Relaxed surfaces of ThCoP (P63/mmc)

Miller indices refer to the conventional cell with roughly a = 4.0 Å, c = 7.8 Å. A slab's termination, or an adsorbate's site, needn't be the most stable one. Unless it was free, the lattice is the bulk crystal's, which may come from another functional.

A (10-12) slab (6 Co, 6 P and 6 Th atoms), relaxed in RPBE:
18
Lattice="4.0047 0 0 0 10.5494 0 0 0 21.7172" pbc="T T F"
P 0 5.938 7.91
Co 2.002 0.762 8.293
Th 2.002 8.107 8.268
Th 0 2.913 8.405
P 0 10.328 8.459
Co 2.002 5.055 8.579
Co 0 9.013 10.414
P 2.002 3.805 10.533
Th 2.002 0.714 10.859
Th 0 5.989 10.859
P 2.002 8.173 11.184
Co 0 2.964 11.304
Co 2.002 6.922 13.138
P 0 1.649 13.258
Th 0 9.064 13.312
Co 2.002 0.666 13.424
Th 2.002 3.87 13.449
P 0 6.039 13.807

A (10-12) slab with C added as an adsorbate (1 C, 12 Co, 12 P and 12 Th atoms), relaxed in RPBE with the first 20 atoms held:
37
Lattice="8.0095 0 0 0 10.5494 0 0 0 21.7172" pbc="T T F"
P 0 5.938 6.66
P 4.005 5.938 6.66
Co 2.002 0.762 7.043
Co 6.007 0.762 7.043
Th 2.002 8.107 7.018
Th 6.007 8.107 7.018
Th 0 2.913 7.155
Th 4.005 2.913 7.155
P 0 10.328 7.209
P 4.005 10.328 7.209
Co 2.002 5.055 7.329
Co 6.007 5.055 7.329
Co 0 9.013 9.164
Co 4.005 9.013 9.164
P 2.002 3.805 9.283
P 6.007 3.805 9.283
Th 2.002 0.714 9.609
Th 6.007 0.714 9.609
Th 0 5.989 9.609
Th 4.005 5.989 9.609
P 6.007 8.146 9.867
Co 0.009 2.95 10.049
Co 3.996 2.95 10.049
P 2.002 8.182 9.969
Co 6.007 6.744 11.794
P 0.104 1.627 12.008
P 3.9 1.627 12.008
Th 4.273 9.041 12.089
Th 7.741 9.041 12.089
Co 6.007 0.767 12.183
Th 2.002 3.871 12.198
Th 6.007 3.853 12.202
Co 2.002 7.34 12.161
Co 2.002 0.377 12.428
P 0.044 6.019 12.546
P 3.961 6.019 12.546
C 2.002 9.16 12.814

A (10-12) slab (12 Co, 12 P and 12 Th atoms), relaxed in RPBE with the first 20 atoms held:
36
Lattice="8.0095 0 0 0 10.5494 0 0 0 21.7172" pbc="T T F"
P 0 5.938 6.66
P 4.005 5.938 6.66
Co 2.002 0.762 7.043
Co 6.007 0.762 7.043
Th 2.002 8.107 7.018
Th 6.007 8.107 7.018
Th 0 2.913 7.155
Th 4.005 2.913 7.155
P 0 10.328 7.209
P 4.005 10.328 7.209
Co 2.002 5.055 7.329
Co 6.007 5.055 7.329
Co 0 9.013 9.164
Co 4.005 9.013 9.164
P 2.002 3.805 9.283
P 6.007 3.805 9.283
Th 2.002 0.714 9.609
Th 6.007 0.714 9.609
Th 0 5.989 9.609
Th 4.005 5.989 9.609
P 2.002 8.17 9.933
P 6.007 8.171 9.933
Co 0.001 2.965 10.051
Co 4.004 2.965 10.051
Co 2.002 6.921 11.887
Co 6.007 6.924 11.888
P 0 1.645 12
P 4.004 1.645 12
Th 0.001 9.06 12.058
Th 4.004 9.06 12.058
Co 2.002 0.66 12.177
Co 6.007 0.664 12.174
Th 2.002 3.869 12.2
Th 6.007 3.87 12.198
P 0 6.033 12.558
P 4.005 6.033 12.558
